Relaxed structures: Mg(0001) on BaF2(111) (fluorite structure)

The metal film is strained to fit the substrate, and the learned potential PET-MAD placed it. DFT then relaxed the substrate's upper half and the film's two nearest planes, with the rest of the film rigid.

The interface (21 Ba, 42 F and 52 Mg atoms), relaxed in r2SCAN+rVV10:
115
Lattice="-2.1784 11.3194 0 -8.7137 -7.5463 0 0 0 30.4618" pbc="T T F"
F -8.708 -5.031 5.5
F -6.53 -1.258 5.5
F -2.173 -1.258 5.5
F -8.708 2.515 5.5
F -4.351 2.515 5.5
F -6.53 6.288 5.5
F -2.173 6.288 5.5
Ba -8.712 -2.516 6.322
Ba -4.355 -2.516 6.322
Ba -6.533 1.257 6.322
Ba -2.176 1.257 6.322
Ba -8.712 5.03 6.322
Ba -4.355 5.03 6.322
Ba -2.176 8.803 6.322
F -6.529 -3.773 7.232
F -8.708 0 7.232
F -4.351 0 7.232
F -10.886 3.774 7.232
F -6.529 3.774 7.232
F -2.172 3.774 7.232
F -4.351 7.547 7.232
F -8.712 -2.514 8.972
F -4.355 -2.514 8.972
F -6.534 1.259 8.972
F -2.177 1.259 8.972
F -8.712 5.032 8.972
F -4.355 5.032 8.972
F -2.177 8.805 8.972
Ba -6.535 -3.773 9.886
Ba -8.714 0 9.886
Ba -4.357 0 9.886
Ba 0 0 9.886
Ba -6.535 3.773 9.886
Ba -2.178 3.773 9.886
Ba -4.357 7.546 9.886
F -4.357 2.504 10.745
F -8.71 -5.034 10.81
F -2.19 -1.267 10.755
F -6.552 -1.238 10.794
F -8.704 2.528 10.847
F -6.51 6.278 10.843
F -2.184 6.301 10.849
F -4.38 -0.009 12.506
F -2.238 3.753 12.524
F -6.386 -3.713 12.558
F -8.762 0.118 12.603
F -6.465 3.753 12.593
F -4.374 7.52 12.595
F -2.235 11.255 12.55
Ba -2.228 -1.257 13.351
Ba -6.591 -1.239 13.44
Ba -4.33 2.478 13.351
Ba -8.694 -5.021 13.456
Ba -8.725 2.559 13.548
Ba -6.529 6.276 13.54
Ba -2.171 6.285 13.528
F -8.727 -2.514 13.817
F -8.705 5.051 13.868
F -2.225 1.186 14.44
F -4.373 -2.294 14.539
F -6.352 1.253 14.545
F -4.149 4.76 14.641
F -2.428 8.912 14.613
Mg -4.314 -1.788 16.521
Mg -2.429 1.022 16.464
Mg -5.799 1.229 16.527
Mg -3.878 4.146 16.585
Mg -3.007 9.237 16.567
Mg -8.009 -6.901 17.224
Mg -6.191 -4.295 17.252
Mg -7.489 -1.418 17.259
Mg -0.702 3.573 17.254
Mg -6.986 4.166 17.258
Mg -5.102 6.895 17.328
Mg -8.758 1.503 17.381
Mg -1.891 6.463 17.403
Mg -2.59 -0.879 19.435
Mg -3.93 2.054 19.455
Mg -5.736 -0.539 19.657
Mg -5.256 4.953 19.738
Mg -4.481 -3.423 19.754
Mg -7.669 -3.2 19.803
Mg -0.804 1.714 19.757
Mg -7.072 2.313 19.78
Mg -10.333 2.595 19.772
Mg -2.142 4.627 19.809
Mg -8.484 5.209 19.791
Mg -3.431 7.598 19.808
Mg -8.942 -0.307 19.862
Mg -7.969 -6.863 22.312
Mg -6.125 -4.251 22.312
Mg -9.309 -3.961 22.312
Mg -4.282 -1.639 22.312
Mg -7.466 -1.349 22.312
Mg -2.439 0.973 22.312
Mg -5.623 1.263 22.312
Mg -8.806 1.554 22.312
Mg -3.779 3.875 22.312
Mg -6.963 4.166 22.312
Mg -1.936 6.488 22.312
Mg -5.12 6.778 22.312
Mg -3.277 9.39 22.312
Mg -4.45 -3.477 24.875
Mg -7.633 -3.187 24.875
Mg -2.606 -0.865 24.875
Mg -5.79 -0.575 24.875
Mg -8.974 -0.285 24.875
Mg -0.763 1.747 24.875
Mg -3.947 2.037 24.875
Mg -7.131 2.327 24.875
Mg -10.315 2.618 24.875
Mg -2.104 4.649 24.875
Mg -5.287 4.94 24.875
Mg -8.471 5.23 24.875
Mg -3.444 7.552 24.875

The substrate's slab alone (21 Ba and 42 F atoms), relaxed in r2SCAN+rVV10:
63
Lattice="-2.1784 11.3194 0 -8.7137 -7.5463 0 0 0 30.4618" pbc="T T F"
F -8.708 -5.031 5.5
F -6.53 -1.258 5.5
F -2.173 -1.258 5.5
F -8.708 2.515 5.5
F -4.351 2.515 5.5
F -6.53 6.288 5.5
F -2.173 6.288 5.5
Ba -8.712 -2.516 6.322
Ba -4.355 -2.516 6.322
Ba -6.533 1.257 6.322
Ba -2.176 1.257 6.322
Ba -8.712 5.03 6.322
Ba -4.355 5.03 6.322
Ba -2.176 8.803 6.322
F -6.529 -3.773 7.232
F -8.708 0 7.232
F -4.351 0 7.232
F -10.886 3.774 7.232
F -6.529 3.774 7.232
F -2.172 3.774 7.232
F -4.351 7.547 7.232
F -8.712 -2.514 8.972
F -4.355 -2.514 8.972
F -6.534 1.259 8.972
F -2.177 1.259 8.972
F -8.712 5.032 8.972
F -4.355 5.032 8.972
F -2.177 8.805 8.972
Ba -6.535 -3.773 9.886
Ba -8.714 0 9.886
Ba -4.357 0 9.886
Ba 0 0 9.886
Ba -6.535 3.773 9.886
Ba -2.178 3.773 9.886
Ba -4.357 7.546 9.886
F -8.714 -5.031 10.799
F -6.535 -1.257 10.798
F -2.179 -1.258 10.8
F -8.713 2.514 10.797
F -4.356 2.515 10.799
F -6.533 6.289 10.797
F -2.178 6.288 10.798
F -6.529 -3.772 12.526
F -8.715 0 12.528
F -4.359 0 12.53
F -0.001 0.002 12.527
F -6.533 3.775 12.524
F -2.184 3.772 12.528
F -4.352 7.546 12.529
Ba -8.715 -5.038 13.433
Ba -6.535 -1.26 13.431
Ba -2.177 -1.257 13.437
Ba -8.71 2.513 13.44
Ba -4.362 2.517 13.435
Ba -6.531 6.288 13.436
Ba -2.178 6.285 13.428
F -8.712 -2.518 14.21
F -4.358 -2.519 14.233
F -6.556 1.274 14.228
F -2.18 1.259 14.234
F -8.713 5.031 14.23
F -4.369 5.04 14.232
F -2.169 8.818 14.239

The substrate's slab alone (21 Ba and 42 F atoms), relaxed in r2SCAN+rVV10:
63
Lattice="-2.1784 11.3194 0 -8.7137 -7.5463 0 0 0 30.4618" pbc="T T F"
F -8.708 -5.031 5.5
F -6.53 -1.258 5.5
F -2.173 -1.258 5.5
F -8.708 2.515 5.5
F -4.351 2.515 5.5
F -6.53 6.288 5.5
F -2.173 6.288 5.5
Ba -8.712 -2.516 6.322
Ba -4.355 -2.516 6.322
Ba -6.533 1.257 6.322
Ba -2.176 1.257 6.322
Ba -8.712 5.03 6.322
Ba -4.355 5.03 6.322
Ba -2.176 8.803 6.322
F -6.529 -3.773 7.232
F -8.708 0 7.232
F -4.351 0 7.232
F -10.886 3.774 7.232
F -6.529 3.774 7.232
F -2.172 3.774 7.232
F -4.351 7.547 7.232
F -8.712 -2.514 8.972
F -4.355 -2.514 8.972
F -6.534 1.259 8.972
F -2.177 1.259 8.972
F -8.712 5.032 8.972
F -4.355 5.032 8.972
F -2.177 8.805 8.972
Ba -6.535 -3.773 9.886
Ba -8.714 0 9.886
Ba -4.357 0 9.886
Ba 0 0 9.886
Ba -6.535 3.773 9.886
Ba -2.178 3.773 9.886
Ba -4.357 7.546 9.886
F -8.71 -5.03 10.798
F -6.531 -1.257 10.798
F -2.175 -1.257 10.798
F -8.71 2.516 10.798
F -4.353 2.516 10.798
F -6.531 6.29 10.798
F -2.175 6.29 10.798
F -6.53 -3.775 12.54
F -8.708 -0.002 12.54
F -4.351 -0.002 12.54
F -10.887 3.771 12.54
F -6.53 3.771 12.54
F -2.173 3.771 12.54
F -4.351 7.544 12.54
Ba -8.711 -5.033 13.449
Ba -6.532 -1.26 13.449
Ba -2.176 -1.26 13.449
Ba -8.711 2.513 13.449
Ba -4.354 2.513 13.449
Ba -6.532 6.286 13.449
Ba -2.176 6.286 13.449
F -8.708 -2.518 14.268
F -4.352 -2.518 14.268
F -6.53 1.255 14.268
F -2.173 1.255 14.268
F -8.708 5.028 14.268
F -4.352 5.028 14.268
F -2.173 8.802 14.268

The strained film alone (52 Mg atoms), relaxed in r2SCAN+rVV10:
52
Lattice="-2.1784 11.3194 0 -8.7137 -7.5463 0 0 0 30.4618" pbc="T T F"
Mg -8.19 -6.858 16.402
Mg -6.347 -4.246 16.402
Mg -4.504 -1.634 16.402
Mg -7.687 -1.344 16.402
Mg -2.66 0.978 16.402
Mg -5.844 1.268 16.402
Mg -9.028 1.559 16.402
Mg -0.817 3.59 16.402
Mg -4.001 3.881 16.402
Mg -7.185 4.171 16.402
Mg -2.158 6.493 16.402
Mg -5.341 6.783 16.402
Mg -3.498 9.395 16.402
Mg -4.67 -3.471 19.014
Mg -7.853 -3.181 19.014
Mg -2.826 -0.859 19.014
Mg -6.01 -0.568 19.014
Mg -9.194 -0.278 19.014
Mg -0.983 1.753 19.014
Mg -4.167 2.044 19.014
Mg -7.351 2.334 19.014
Mg -10.535 2.624 19.014
Mg -2.324 4.656 19.014
Mg -5.508 4.946 19.014
Mg -8.691 5.236 19.014
Mg -3.664 7.558 19.014
Mg -8.19 -6.86 21.624
Mg -6.347 -4.247 21.624
Mg -4.504 -1.635 21.624
Mg -7.688 -1.345 21.624
Mg -2.66 0.977 21.624
Mg -5.844 1.267 21.624
Mg -9.028 1.557 21.624
Mg -0.817 3.589 21.624
Mg -4.001 3.879 21.624
Mg -7.185 4.17 21.624
Mg -2.158 6.491 21.624
Mg -5.342 6.782 21.624
Mg -3.498 9.394 21.624
Mg -4.671 -3.474 24.187
Mg -7.855 -3.183 24.187
Mg -2.828 -0.861 24.187
Mg -6.012 -0.571 24.187
Mg -9.196 -0.281 24.187
Mg -0.985 1.751 24.187
Mg -4.169 2.041 24.187
Mg -7.352 2.331 24.187
Mg -10.536 2.622 24.187
Mg -2.325 4.653 24.187
Mg -5.509 4.943 24.187
Mg -8.693 5.234 24.187
Mg -3.666 7.556 24.187
